Relaxed structures from a DFT study of the Al-terminated θ-CuAl2(110) / 6 atomic planes of rock-salt TiN(001) / Al-terminated θ-CuAl2(110) junction

They can include metastable forms and reference structures, such as a clean host or a free molecule. Learned potentials proposed many of the starting structures, and made any amorphous part.

The stack (Al104Cu62N72Ti72), relaxed in r2SCAN under constraints:
310
Lattice="8.3926 0 0 -4.0501 12.3561 0 0 0 49" pbc="T T F"
Al 7.694 1.968 6.5
Al 3.527 4.439 6.5
Al -0.64 6.91 6.5
Al 3.585 9.382 6.5
Al -0.582 11.853 6.5
Cu 3.498 1.968 7.248
Cu -0.669 4.439 7.248
Cu 3.556 6.91 7.248
Cu -0.611 9.382 7.248
Cu 3.615 11.853 7.248
Cu 5.581 0.732 7.256
Cu 1.414 3.204 7.256
Cu 5.64 5.675 7.256
Cu 1.473 8.146 7.256
Cu -2.694 10.617 7.256
Al 1.385 0.732 8.004
Al 5.61 3.204 8.004
Al 1.443 5.675 8.004
Al 5.669 8.146 8.004
Al 1.502 10.617 8.004
Al 4.14 0.678 9.357
Al 7.023 0.787 9.357
Al -0.027 3.149 9.357
Al 2.855 3.258 9.357
Al 4.198 5.62 9.357
Al -1.312 5.729 9.357
Al 0.031 8.091 9.357
Al 2.914 8.2 9.357
Al 4.257 10.563 9.357
Al -1.253 10.672 9.357
Al 1.385 0.732 10.711
Al 5.61 3.204 10.711
Al 1.443 5.675 10.711
Al 5.669 8.146 10.711
Al 1.502 10.617 10.711
Cu -0.609 9.402 11.423
Cu -2.722 10.597 11.434
Cu 5.582 0.732 11.457
Cu 3.505 2.015 11.459
Cu 1.44 3.262 11.453
Cu -0.67 4.438 11.474
Cu 5.614 5.623 11.456
Cu 3.559 6.893 11.476
Cu 1.501 8.163 11.47
Cu 3.602 11.795 11.471
Al -0.651 6.922 11.929
Al 7.717 1.955 11.956
Al -0.605 11.857 11.992
Al 3.616 9.333 12.339
Al 3.528 4.457 12.365
Al 2.081 1.956 13.548
Al -2.064 9.306 13.516
Al 0.82 9.43 13.502
Al 4.871 1.978 13.584
Al 6.241 4.448 13.63
Al 0.846 4.468 13.627
Al 2.236 7.012 13.64
Al 4.966 6.973 13.573
Al -3.322 11.95 13.551
Al 2.239 11.937 13.583
Al -0.662 2.032 14.521
Al -0.64 6.785 14.475
Al -0.594 12.116 14.571
Al 3.542 4.484 15.084
Al 3.614 9.431 15.131
Cu -0.589 9.05 15.494
Cu -2.621 10.671 15.612
Cu 1.468 10.679 15.59
Cu 1.422 3.08 15.726
Cu 5.637 3.08 15.721
Cu -0.651 4.462 15.683
Cu 5.667 5.845 15.742
Cu 1.453 5.852 15.734
Cu 3.64 12.024 15.685
Al 3.574 6.764 16.537
Al 1.378 0.589 16.586
Al 5.624 0.59 16.578
Al 3.518 2.253 16.578
Al -2.646 8.388 16.569
Al 1.449 8.393 16.567
Cu -0.68 2.206 16.823
Cu -0.62 6.76 16.805
Al -0.571 10.952 16.847
N 1.409 0.429 18.623
N 5.605 0.427 18.634
N 3.53 2.496 18.615
Ti -0.644 4.532 18.604
N 3.573 6.578 18.6
N -2.691 8.64 18.574
N 1.495 8.646 18.583
Ti 1.402 2.538 18.73
Ti 5.66 2.537 18.73
N 1.452 4.531 18.716
N 5.653 4.527 18.716
Ti 1.471 6.518 18.721
Ti 5.676 6.519 18.716
N -0.621 6.587 18.749
Ti 3.597 8.672 18.744
Ti -2.772 10.713 18.721
N -0.568 10.724 18.696
Ti 1.632 10.718 18.725
N 3.625 10.696 18.692
Ti 7.694 0.367 18.755
Ti 3.516 0.466 18.8
N -0.666 2.474 18.757
Ti 3.554 4.529 18.768
Ti -0.594 8.65 18.76
Ti 1.408 0.416 20.796
N 3.505 0.424 20.831
Ti 5.603 0.417 20.802
N 7.701 0.418 20.812
Ti -0.666 2.486 20.85
N 1.429 2.475 20.806
Ti 3.529 2.483 20.81
N 5.629 2.476 20.806
N -0.644 4.532 20.783
Ti 1.435 4.535 20.848
N 3.553 4.536 20.795
Ti 5.67 4.535 20.847
Ti -0.621 6.578 20.845
N 1.479 6.593 20.796
Ti 3.576 6.587 20.804
N 5.673 6.593 20.795
Ti -2.684 8.649 20.779
N -0.597 8.649 20.803
Ti 1.491 8.649 20.779
N 3.6 8.642 20.789
N -2.669 10.71 20.789
Ti -0.572 10.722 20.791
N 1.528 10.71 20.791
Ti 3.628 10.706 20.841
Ti 3.502 0.416 22.927
N 5.604 0.416 22.938
Ti 7.704 0.416 22.939
Ti 1.434 2.477 22.939
Ti 3.552 4.534 22.916
Ti 1.484 6.594 22.938
N 3.577 6.593 22.947
Ti 5.67 6.593 22.933
Ti 3.602 8.648 22.907
N -2.693 8.651 22.941
Ti -0.596 8.652 22.914
N 1.503 8.65 22.938
Ti -2.668 10.71 22.915
N -0.571 10.712 22.939
Ti 1.527 10.71 22.938
N 1.405 0.416 22.952
N -0.666 2.476 22.957
N 3.529 2.475 22.953
Ti 5.624 2.477 22.954
Ti -0.643 4.537 22.96
N 1.453 4.534 22.976
N 5.653 4.537 22.971
N -0.62 6.594 22.954
N 3.626 10.709 22.953
N 3.506 0.416 25.048
Ti 1.407 0.415 25.102
Ti 5.601 0.416 25.058
N 7.699 0.415 25.052
Ti -0.661 2.477 25.075
N 1.43 2.475 25.079
Ti 3.522 2.475 25.093
N 5.626 2.475 25.072
N -0.644 4.534 25.09
Ti 1.456 4.531 25.1
N 3.553 4.534 25.075
Ti 5.649 4.536 25.092
Ti -0.62 6.595 25.072
N 1.48 6.593 25.058
Ti 3.578 6.594 25.094
N 5.675 6.595 25.072
Ti -2.693 8.653 25.096
N -0.592 8.655 25.058
Ti 1.505 8.653 25.085
N 3.6 8.652 25.055
N -2.667 10.711 25.059
Ti -0.572 10.711 25.076
N 1.528 10.712 25.055
Ti 3.629 10.711 25.069
N 1.407 0.419 27.225
Ti 3.524 0.416 27.173
N 5.602 0.414 27.237
Ti 7.682 0.415 27.171
N -0.667 2.475 27.223
Ti 1.431 2.471 27.221
N 3.527 2.476 27.223
Ti 5.625 2.461 27.181
Ti -0.655 4.532 27.239
N 1.455 4.525 27.228
Ti 3.563 4.533 27.24
N 5.65 4.531 27.212
N -0.618 6.593 27.221
Ti 1.482 6.587 27.174
N 3.578 6.592 27.224
Ti 5.675 6.601 27.223
N -2.69 8.661 27.181
Ti -0.594 8.655 27.213
N 1.505 8.655 27.201
Ti 3.605 8.655 27.213
Ti -2.67 10.722 27.199
N -0.567 10.713 27.21
Ti 1.533 10.724 27.16
N 3.626 10.713 27.212
Ti -2.681 8.704 29.209
Ti 1.406 0.409 29.252
N 3.507 0.409 29.303
N 7.699 0.413 29.304
Ti -0.673 2.401 29.302
Ti 3.53 2.401 29.297
N 5.627 2.469 29.272
Ti 5.652 4.535 29.259
Ti 1.452 4.556 29.277
Ti -0.514 6.6 29.29
N 1.479 6.579 29.323
Ti 3.475 6.594 29.295
N 5.679 6.608 29.319
Ti 1.5 8.607 29.256
N 1.531 10.712 29.256
Ti -0.536 10.776 29.281
Ti 3.599 10.776 29.29
Ti 5.605 0.413 29.415
N 1.428 2.46 29.421
N -0.65 4.53 29.433
N 3.556 4.523 29.444
N -0.591 8.665 29.381
N 3.605 8.667 29.389
N -2.665 10.733 29.399
Cu 5.629 2.645 31.214
Al 5.677 6.835 31.167
Cu 1.519 10.444 31.192
Al 3.603 4.271 31.449
Al -0.569 8.829 31.433
Al 3.576 8.828 31.427
Al -2.675 10.49 31.438
Al 1.431 2.648 31.481
Al -0.694 4.278 31.451
Cu 5.599 0.345 32.334
Cu 3.524 1.729 32.276
Cu 7.703 1.737 32.286
Cu 1.496 7.91 32.33
Cu -0.556 11.32 32.292
Cu 3.622 11.319 32.289
Cu -0.675 6.565 32.425
Cu 3.628 6.555 32.404
Cu 5.66 4.935 32.522
Al 1.4 0.366 32.931
Al 1.471 5.316 32.885
Al 5.656 8.001 33.444
Al 5.609 2.67 33.544
Al 1.537 10.273 33.494
Al 4.1 0.333 34.387
Al 7.099 0.353 34.388
Al 0.096 2.899 34.378
Al 2.826 2.861 34.442
Al 0.098 7.821 34.434
Al -1.32 10.219 34.431
Al 4.189 5.193 34.502
Al -1.32 5.314 34.512
Al 2.93 7.837 34.464
Al 4.284 10.199 34.469
Al 1.392 0.346 35.651
Al 1.481 5.222 35.678
Al 5.654 7.747 36.023
Al 5.607 2.813 36.089
Al 1.532 10.201 36.059
Cu 5.588 0.329 36.542
Cu 1.424 2.783 36.54
Cu -0.633 4.053 36.546
Cu 1.467 7.685 36.546
Cu 3.479 1.513 36.56
Cu 5.649 5.293 36.593
Cu 3.536 6.487 36.582
Cu -0.602 8.978 36.56
Cu -2.68 10.261 36.557
Cu 3.647 11.508 36.563
Al 7.702 1.565 37.305
Al 3.535 4.037 37.305
Al -0.632 6.508 37.305
Al 3.594 8.979 37.305
Al -0.574 11.45 37.305
Al 2.065 1.511 38.659
Al 4.947 1.62 38.659
Al 6.29 3.982 38.659
Al 0.78 4.091 38.659
Al 2.123 6.453 38.659
Al 5.005 6.562 38.659
Al -2.044 8.925 38.659
Al 0.838 9.033 38.659
Al 2.182 11.396 38.659
Al -3.329 11.505 38.659
Al 7.702 1.565 40.012
Al 3.535 4.037 40.012
Al -0.632 6.508 40.012
Al 3.594 8.979 40.012
Al -0.574 11.45 40.012
Cu 5.589 0.33 40.768
Cu 3.506 1.565 40.76
Cu 1.422 2.801 40.768
Cu -0.661 4.037 40.76
Cu 5.648 5.272 40.768
Cu 3.564 6.508 40.76
Cu 1.481 7.743 40.768
Cu -0.603 8.979 40.76
Cu -2.686 10.215 40.768
Cu 3.623 11.45 40.76
Al 1.393 0.33 41.516
Al 5.619 2.801 41.516
Al 1.452 5.272 41.516
Al 5.677 7.743 41.516
Al 1.51 10.215 41.516

The stack (Al104Cu62N72Ti72), relaxed in r2SCAN under constraints:
310
Lattice="8.3926 0 0 -4.0501 12.3561 0 0 0 49" pbc="T T F"
Al 7.694 1.968 6.5
Al 3.527 4.439 6.5
Al -0.64 6.91 6.5
Al 3.585 9.382 6.5
Al -0.582 11.853 6.5
Cu 3.498 1.968 7.248
Cu -0.669 4.439 7.248
Cu 3.556 6.91 7.248
Cu -0.611 9.382 7.248
Cu 3.615 11.853 7.248
Cu 5.581 0.732 7.256
Cu 1.414 3.204 7.256
Cu 5.64 5.675 7.256
Cu 1.473 8.146 7.256
Cu -2.694 10.617 7.256
Al 1.385 0.732 8.004
Al 5.61 3.204 8.004
Al 1.443 5.675 8.004
Al 5.669 8.146 8.004
Al 1.502 10.617 8.004
Al 4.14 0.678 9.357
Al 7.023 0.787 9.357
Al -0.027 3.149 9.357
Al 2.855 3.258 9.357
Al 4.198 5.62 9.357
Al -1.312 5.729 9.357
Al 0.031 8.091 9.357
Al 2.914 8.2 9.357
Al 4.257 10.563 9.357
Al -1.253 10.672 9.357
Al 1.385 0.732 10.711
Al 5.61 3.204 10.711
Al 1.443 5.675 10.711
Al 5.669 8.146 10.711
Al 1.502 10.617 10.711
Cu -0.609 9.402 11.422
Cu -2.722 10.596 11.433
Cu 5.583 0.731 11.456
Cu 3.506 2.014 11.459
Cu 1.441 3.261 11.453
Cu -0.669 4.437 11.474
Cu 5.615 5.622 11.456
Cu 3.559 6.891 11.476
Cu 1.502 8.162 11.469
Cu 3.603 11.794 11.469
Al -0.651 6.922 11.925
Al 7.717 1.955 11.954
Al -0.605 11.856 11.989
Al 3.616 9.331 12.335
Al 3.529 4.455 12.365
Al 2.082 1.951 13.548
Al -2.064 9.3 13.514
Al 0.819 9.426 13.5
Al -3.321 11.946 13.55
Al 4.87 1.973 13.585
Al 6.24 4.441 13.628
Al 0.848 4.462 13.627
Al 2.235 7.009 13.638
Al 4.965 6.97 13.575
Al 2.24 11.932 13.581
Al -0.661 2.027 14.518
Al -0.641 6.777 14.469
Al -0.593 12.106 14.566
Al 3.543 4.475 15.085
Al 3.615 9.427 15.128
Cu -0.588 9.041 15.493
Cu -2.62 10.664 15.609
Cu 1.47 10.672 15.586
Cu 1.423 3.074 15.727
Cu 5.639 3.073 15.723
Cu -0.65 4.454 15.683
Cu 1.454 5.845 15.73
Cu 5.668 5.835 15.738
Cu 3.641 12.022 15.684
Al 3.576 6.753 16.535
Al 1.382 0.58 16.587
Al 5.624 0.581 16.579
Al 3.519 2.244 16.577
Al -2.646 8.377 16.563
Al 1.452 8.384 16.562
Cu -0.679 2.193 16.821
Cu -0.619 6.753 16.798
Al -0.569 10.944 16.843
N 1.41 0.419 18.625
N 5.607 0.417 18.633
N 3.533 2.486 18.613
Ti -0.642 4.519 18.565
N 3.576 6.566 18.59
N -2.689 8.629 18.568
N 1.497 8.636 18.577
Ti 1.403 2.528 18.733
Ti 5.663 2.526 18.742
N 1.453 4.519 18.715
N 5.656 4.515 18.717
Ti 1.471 6.506 18.724
Ti 5.68 6.507 18.718
N -0.619 6.573 18.74
Ti -0.593 8.643 18.742
Ti 3.6 8.662 18.729
Ti -2.77 10.702 18.716
N -0.566 10.713 18.692
Ti 1.631 10.707 18.73
N 3.626 10.686 18.685
Ti 7.696 0.356 18.753
Ti 3.518 0.457 18.791
N -0.663 2.465 18.756
Ti 3.557 4.516 18.755
Ti 1.411 0.404 20.796
N 3.508 0.413 20.831
Ti 5.605 0.406 20.8
N 7.704 0.407 20.812
Ti -0.661 2.477 20.849
N 1.433 2.464 20.805
Ti 3.53 2.472 20.806
N 5.632 2.463 20.806
N -0.641 4.52 20.78
Ti 1.433 4.521 20.848
N 3.555 4.525 20.788
Ti -0.619 6.563 20.832
N 1.481 6.582 20.789
Ti 3.579 6.575 20.789
N 5.675 6.582 20.788
Ti -2.68 8.639 20.769
N -0.594 8.636 20.795
Ti 1.491 8.638 20.77
N 3.603 8.631 20.78
N -2.667 10.699 20.782
Ti -0.572 10.71 20.785
N 1.531 10.699 20.787
Ti 3.632 10.694 20.833
Ti 5.677 4.523 20.85
N 1.407 0.405 22.948
Ti 3.507 0.406 22.941
Ti 7.704 0.406 22.937
Ti 1.437 2.463 22.931
Ti 5.627 2.463 22.928
Ti 3.555 4.519 22.927
N -0.618 6.579 22.942
Ti 1.487 6.579 22.909
N 3.579 6.579 22.936
Ti 5.672 6.579 22.911
N -2.69 8.639 22.923
Ti -0.591 8.641 22.931
N 1.505 8.639 22.925
Ti 3.603 8.634 22.912
Ti -2.665 10.702 22.91
N -0.568 10.701 22.925
Ti 1.53 10.701 22.912
N 5.608 0.406 22.951
N -0.664 2.463 22.967
N 3.532 2.463 22.957
Ti -0.641 4.521 22.979
N 1.456 4.52 22.969
N 5.655 4.521 22.969
N 3.629 10.699 22.95
N -0.59 8.641 25.047
N 3.605 8.637 25.02
N -2.663 10.701 25.038
Ti -0.567 10.7 25.049
N 1.529 10.7 25.036
Ti 1.403 0.404 25.092
N 3.507 0.402 25.065
Ti 5.611 0.405 25.095
N 7.703 0.403 25.074
Ti -0.665 2.458 25.092
N 1.433 2.461 25.085
Ti 3.532 2.461 25.104
N 5.629 2.46 25.083
N -0.64 4.52 25.075
Ti 1.462 4.52 25.09
N 3.556 4.52 25.071
Ti 5.651 4.519 25.087
Ti -0.614 6.582 25.058
N 1.482 6.58 25.061
Ti 3.579 6.577 25.078
N 5.681 6.58 25.056
Ti -2.69 8.639 25.065
Ti 1.509 8.638 25.067
Ti 3.629 10.701 25.074
Ti 3.603 8.651 27.127
N 1.407 0.401 27.226
Ti 3.505 0.39 27.184
N 5.606 0.401 27.224
Ti 7.705 0.4 27.215
N -0.665 2.451 27.235
Ti 1.443 2.461 27.249
N 3.531 2.459 27.218
Ti 5.619 2.462 27.25
Ti -0.636 4.513 27.176
N 1.459 4.521 27.233
Ti 3.554 4.527 27.229
N 5.655 4.52 27.225
N -0.614 6.581 27.205
Ti 1.484 6.58 27.219
N 3.583 6.586 27.184
Ti 5.682 6.577 27.212
N -2.684 8.639 27.179
Ti -0.584 8.646 27.153
N 1.506 8.64 27.198
Ti -2.643 10.696 27.167
N -0.567 10.695 27.232
Ti 1.508 10.697 27.161
N 3.63 10.704 27.205
Ti 3.586 6.687 29.221
N -0.582 8.633 29.241
Ti -2.695 8.673 29.227
N 3.606 8.667 29.242
Ti 3.623 10.657 29.23
Ti 1.402 0.319 29.301
Ti 5.609 0.324 29.295
N 3.506 0.386 29.28
Ti -0.664 2.487 29.292
Ti 3.53 2.457 29.264
N -0.639 4.512 29.326
Ti 1.359 4.533 29.311
N 3.559 4.537 29.312
Ti 5.755 4.535 29.293
Ti -0.613 6.543 29.275
Ti 1.526 8.696 29.273
N -2.667 10.677 29.312
N 1.534 10.689 29.306
N 7.704 0.378 29.426
N 1.437 2.449 29.45
N 5.623 2.455 29.438
N 1.497 6.606 29.41
N 5.674 6.597 29.385
Ti -0.559 10.679 29.391
Cu 3.507 0.576 31.223
Al 3.562 4.767 31.155
Cu -0.628 8.387 31.196
Al 5.648 6.755 31.422
Al 7.705 0.566 31.483
Al 1.486 2.204 31.461
Al 5.588 2.21 31.454
Al 1.535 6.812 31.463
Al -2.679 9.484 32.068
Cu 3.653 8.082 32.247
Cu -0.613 5.903 32.317
Cu 1.489 9.272 32.273
Cu -2.662 12.034 32.344
Cu 1.533 12.055 32.306
Cu 1.507 4.497 32.402
Cu 5.621 4.492 32.424
Cu -0.558 10.656 32.368
Cu 3.551 2.895 32.536
Al -0.639 3.279 32.892
Al 3.518 10.638 32.955
Al 3.575 5.86 33.466
Al -0.52 8.207 33.525
Al 3.499 0.641 33.556
Al 6.393 0.846 34.4
Al 6.411 5.776 34.434
Al 0.931 10.655 34.415
Al 0.74 0.821 34.483
Al 2.089 3.159 34.522
Al 4.984 3.259 34.523
Al 0.837 5.781 34.469
Al 2.217 8.15 34.457
Al 5.031 8.208 34.455
Al -2.001 10.654 34.485
Al -0.607 3.179 35.693
Al 3.669 10.663 35.661
Al 3.56 5.712 36.037
Al 3.518 0.774 36.102
Al -0.56 8.172 36.093
Cu 7.724 0.736 36.559
Cu 5.67 2.014 36.566
Cu 3.562 3.259 36.608
Cu 1.445 4.45 36.605
Cu -0.623 5.65 36.556
Cu 5.699 6.934 36.571
Cu 3.628 8.218 36.567
Cu 1.573 9.463 36.572
Cu -0.534 10.648 36.587
Cu -2.653 11.844 36.611
Al 1.449 1.999 37.328
Al 5.674 4.47 37.328
Al 1.507 6.941 37.328
Al -2.66 9.412 37.328
Al 1.566 11.884 37.328
Al 4.204 1.944 38.682
Al 7.086 2.053 38.682
Al 0.037 4.416 38.682
Al 2.919 4.524 38.682
Al 4.262 6.887 38.682
Al -1.248 6.996 38.682
Al 0.095 9.358 38.682
Al 2.978 9.467 38.682
Al 4.321 11.829 38.682
Al -1.189 11.938 38.682
Al 1.449 1.999 40.035
Al 5.674 4.47 40.035
Al 1.507 6.941 40.035
Al -2.66 9.412 40.035
Al 1.566 11.884 40.035
Cu 7.729 0.763 40.791
Cu 5.645 1.999 40.784
Cu 3.562 3.234 40.791
Cu 1.478 4.47 40.784
Cu -0.605 5.706 40.791
Cu 5.704 6.941 40.784
Cu 3.62 8.177 40.791
Cu 1.537 9.412 40.784
Cu -0.547 10.648 40.791
Cu -2.63 11.884 40.784
Al 3.532 0.763 41.539
Al -0.635 3.234 41.539
Al 3.591 5.706 41.539
Al -0.576 8.177 41.539
Al 3.649 10.648 41.539

The stack (Al104Cu62N72Ti72), relaxed in r2SCAN under constraints:
310
Lattice="8.3926 0 0 -4.0501 12.3561 0 0 0 49" pbc="T T F"
Al 7.694 1.968 6.5
Al 3.527 4.439 6.5
Al -0.64 6.91 6.5
Al 3.585 9.382 6.5
Al -0.582 11.853 6.5
Cu 3.498 1.968 7.248
Cu -0.669 4.439 7.248
Cu 3.556 6.91 7.248
Cu -0.611 9.382 7.248
Cu 3.615 11.853 7.248
Cu 5.581 0.732 7.256
Cu 1.414 3.204 7.256
Cu 5.64 5.675 7.256
Cu 1.473 8.146 7.256
Cu -2.694 10.617 7.256
Al 1.385 0.732 8.004
Al 5.61 3.204 8.004
Al 1.443 5.675 8.004
Al 5.669 8.146 8.004
Al 1.502 10.617 8.004
Al 4.14 0.678 9.357
Al 7.023 0.787 9.357
Al -0.027 3.149 9.357
Al 2.855 3.258 9.357
Al 4.198 5.62 9.357
Al -1.312 5.729 9.357
Al 0.031 8.091 9.357
Al 2.914 8.2 9.357
Al 4.257 10.563 9.357
Al -1.253 10.672 9.357
Al 1.385 0.732 10.711
Al 5.61 3.204 10.711
Al 1.443 5.675 10.711
Al 5.669 8.146 10.711
Al 1.502 10.617 10.711
Cu -0.61 9.402 11.422
Cu -2.723 10.597 11.434
Cu 5.582 0.735 11.457
Cu 3.505 2.017 11.46
Cu 1.441 3.263 11.454
Cu -0.67 4.438 11.474
Cu 5.614 5.625 11.456
Cu 3.558 6.896 11.477
Cu 1.502 8.166 11.472
Cu 3.602 11.796 11.471
Al -0.651 6.921 11.926
Al 7.717 1.954 11.954
Al -0.604 11.855 11.982
Al 3.616 9.336 12.339
Al 3.529 4.46 12.364
Al -2.063 9.317 13.52
Al 0.822 9.443 13.502
Al -3.319 11.965 13.547
Al 2.087 1.97 13.555
Al 4.876 1.991 13.584
Al 0.849 4.485 13.625
Al 6.245 4.463 13.631
Al 2.241 7.026 13.644
Al 4.97 6.983 13.571
Al 2.245 11.951 13.584
Al -0.656 2.052 14.52
Al -0.636 6.807 14.472
Al -0.59 12.122 14.556
Al 3.544 4.502 15.085
Al 3.615 9.453 15.132
Cu -0.587 9.072 15.499
Cu -2.619 10.691 15.611
Cu 1.47 10.7 15.588
Cu 1.424 3.1 15.728
Cu 5.64 3.097 15.721
Cu -0.648 4.481 15.684
Cu 1.456 5.868 15.735
Cu 5.67 5.86 15.742
Cu 3.643 12.046 15.688
Al 3.577 6.783 16.536
Al 1.384 0.611 16.587
Al 5.626 0.612 16.58
Al 3.521 2.275 16.579
Al -2.645 8.407 16.564
Al 1.453 8.412 16.562
Cu -0.677 2.225 16.823
Cu -0.618 6.782 16.801
Al -0.569 10.981 16.844
N 1.411 0.454 18.627
N 5.609 0.452 18.635
N 3.534 2.521 18.615
Ti -0.641 4.555 18.571
N 3.577 6.602 18.593
N -2.688 8.664 18.57
N 1.499 8.671 18.578
Ti 1.405 2.563 18.734
Ti 5.664 2.562 18.744
N 1.454 4.555 18.717
N 5.658 4.551 18.719
Ti 1.473 6.542 18.726
Ti 5.681 6.542 18.722
N -0.617 6.609 18.744
Ti -0.592 8.679 18.742
Ti 3.601 8.698 18.732
Ti -2.769 10.737 18.718
N -0.565 10.749 18.694
Ti 1.633 10.742 18.732
N 3.628 10.722 18.687
Ti 7.697 0.391 18.756
Ti 3.519 0.491 18.793
N -0.662 2.5 18.759
Ti 3.558 4.552 18.756
Ti 1.413 0.44 20.799
N 3.509 0.449 20.834
Ti 5.605 0.442 20.803
N 7.705 0.443 20.815
N 1.434 2.499 20.807
Ti 3.531 2.508 20.808
N 5.633 2.499 20.808
N -0.64 4.556 20.782
N 3.556 4.561 20.79
Ti -0.618 6.6 20.835
N 1.483 6.618 20.792
Ti 3.58 6.611 20.792
N 5.676 6.617 20.791
Ti -2.679 8.675 20.772
N -0.593 8.672 20.797
Ti 1.492 8.675 20.772
N 3.604 8.666 20.782
N -2.666 10.735 20.785
Ti -0.571 10.746 20.788
N 1.532 10.735 20.789
Ti 3.633 10.73 20.835
Ti -0.66 2.513 20.852
Ti 1.435 4.557 20.851
Ti 5.678 4.558 20.853
Ti 3.508 0.443 22.943
Ti 7.704 0.442 22.94
Ti 1.437 2.5 22.935
Ti 5.628 2.5 22.931
Ti 3.556 4.555 22.93
N -0.617 6.616 22.945
Ti 1.488 6.615 22.912
N 3.58 6.616 22.939
Ti 5.672 6.615 22.914
N -2.689 8.676 22.926
Ti -0.591 8.677 22.935
N 1.506 8.675 22.928
Ti 3.604 8.671 22.916
Ti -2.664 10.739 22.913
N -0.567 10.737 22.929
Ti 1.531 10.738 22.915
N 1.408 0.442 22.952
N 5.608 0.442 22.955
N -0.664 2.499 22.97
N 3.533 2.499 22.96
Ti -0.64 4.558 22.981
N 1.457 4.557 22.972
N 5.656 4.558 22.972
N 3.63 10.736 22.954
N 3.605 8.674 25.023
N -2.663 10.738 25.042
N 1.529 10.737 25.04
Ti 1.403 0.441 25.096
N 3.506 0.439 25.069
Ti 5.611 0.442 25.099
N 7.703 0.44 25.078
Ti -0.665 2.495 25.095
N 1.433 2.497 25.089
Ti 3.532 2.497 25.107
N 5.63 2.497 25.087
N -0.64 4.557 25.079
Ti 1.462 4.557 25.094
N 3.556 4.557 25.075
Ti 5.651 4.556 25.091
Ti -0.614 6.619 25.061
N 1.482 6.617 25.064
Ti 3.579 6.614 25.081
N 5.681 6.617 25.059
Ti -2.691 8.676 25.068
N -0.59 8.678 25.051
Ti 1.509 8.675 25.07
Ti -0.567 10.737 25.053
Ti 3.629 10.738 25.078
Ti 3.603 8.688 27.131
N 1.406 0.438 27.232
Ti 3.504 0.428 27.189
N 5.605 0.438 27.23
Ti 7.705 0.437 27.221
N -0.665 2.488 27.239
N 3.531 2.496 27.221
Ti -0.636 4.551 27.18
N 1.459 4.558 27.236
Ti 3.554 4.564 27.233
N 5.655 4.557 27.23
N -0.614 6.618 27.21
Ti 1.482 6.618 27.223
N 3.582 6.623 27.188
Ti 5.682 6.615 27.216
N -2.685 8.676 27.183
Ti -0.585 8.683 27.157
N 1.505 8.677 27.201
Ti -2.643 10.733 27.173
N -0.568 10.733 27.237
Ti 1.507 10.734 27.166
N 3.629 10.742 27.21
Ti 1.442 2.498 27.253
Ti 5.619 2.499 27.253
Ti 3.584 6.723 29.224
Ti -2.697 8.709 29.232
N -0.583 8.67 29.245
N 3.604 8.703 29.245
Ti 3.621 10.693 29.235
Ti 1.401 0.357 29.309
N 3.505 0.423 29.287
Ti 5.607 0.361 29.302
Ti -0.665 2.525 29.298
Ti 3.528 2.495 29.267
N -0.64 4.549 29.331
Ti 1.358 4.571 29.315
N 3.558 4.574 29.315
Ti 5.754 4.573 29.298
Ti -0.614 6.581 29.282
Ti 1.526 8.733 29.277
N -2.669 10.713 29.321
N 1.533 10.726 29.312
N 7.702 0.415 29.433
N 5.621 2.493 29.442
N 1.496 6.644 29.416
N 5.672 6.634 29.391
Ti -0.559 10.716 29.396
N 1.436 2.487 29.454
Cu 3.505 0.623 31.23
Al 3.56 4.798 31.157
Cu -0.63 8.432 31.2
Al 5.642 6.804 31.43
Al 7.701 0.614 31.487
Al 1.482 2.251 31.467
Al 5.587 2.26 31.459
Al 1.535 6.859 31.47
Al -2.681 9.547 32.058
Cu 3.65 8.152 32.242
Cu -0.618 5.958 32.324
Cu 1.484 9.328 32.275
Cu 1.53 12.114 32.319
Cu 1.505 4.547 32.407
Cu 5.618 4.542 32.43
Cu -0.562 10.708 32.373
Cu -2.665 12.093 32.352
Cu 3.547 2.936 32.548
Al -0.64 3.331 32.902
Al 3.516 10.691 32.964
Al 3.572 5.928 33.452
Al -0.53 8.263 33.532
Al 3.49 0.684 33.566
Al 6.378 0.916 34.412
Al 6.397 5.841 34.441
Al 0.924 10.712 34.417
Al 0.723 0.897 34.48
Al 2.081 3.226 34.535
Al 4.971 3.33 34.533
Al 0.829 5.843 34.468
Al 2.209 8.214 34.467
Al 5.018 8.275 34.455
Al -2.019 10.714 34.491
Al -0.618 3.266 35.709
Al 3.659 10.746 35.67
Al 3.547 5.805 36.03
Al 3.505 0.87 36.112
Al -0.574 8.266 36.101
Cu 7.714 0.82 36.567
Cu 5.66 2.1 36.576
Cu 3.551 3.351 36.615
Cu 1.434 4.54 36.612
Cu -0.633 5.74 36.565
Cu 5.688 7.02 36.577
Cu 3.618 8.303 36.574
Cu 1.561 9.55 36.578
Cu -0.544 10.74 36.591
Cu -2.664 11.931 36.617
Al 1.436 2.09 37.336
Al 5.661 4.561 37.336
Al 1.494 7.033 37.336
Al -2.673 9.504 37.336
Al 1.553 11.975 37.336
Al 4.191 2.036 38.69
Al 7.073 2.145 38.69
Al 0.024 4.507 38.69
Al 2.906 4.616 38.69
Al 4.249 6.978 38.69
Al -1.261 7.087 38.69
Al 0.082 9.45 38.69
Al 2.965 9.558 38.69
Al 4.308 11.921 38.69
Al -1.203 12.029 38.69
Al 1.436 2.09 40.043
Al 5.661 4.561 40.043
Al 1.494 7.033 40.043
Al -2.673 9.504 40.043
Al 1.553 11.975 40.043
Cu 7.715 0.855 40.799
Cu 5.632 2.09 40.791
Cu 3.548 3.326 40.799
Cu 1.465 4.561 40.791
Cu -0.619 5.797 40.799
Cu 5.69 7.033 40.791
Cu 3.607 8.268 40.799
Cu 1.523 9.504 40.791
Cu -0.56 10.74 40.799
Cu -2.644 11.975 40.791
Al 3.519 0.855 41.547
Al -0.648 3.326 41.547
Al 3.578 5.797 41.547
Al -0.589 8.268 41.547
Al 3.636 10.74 41.547
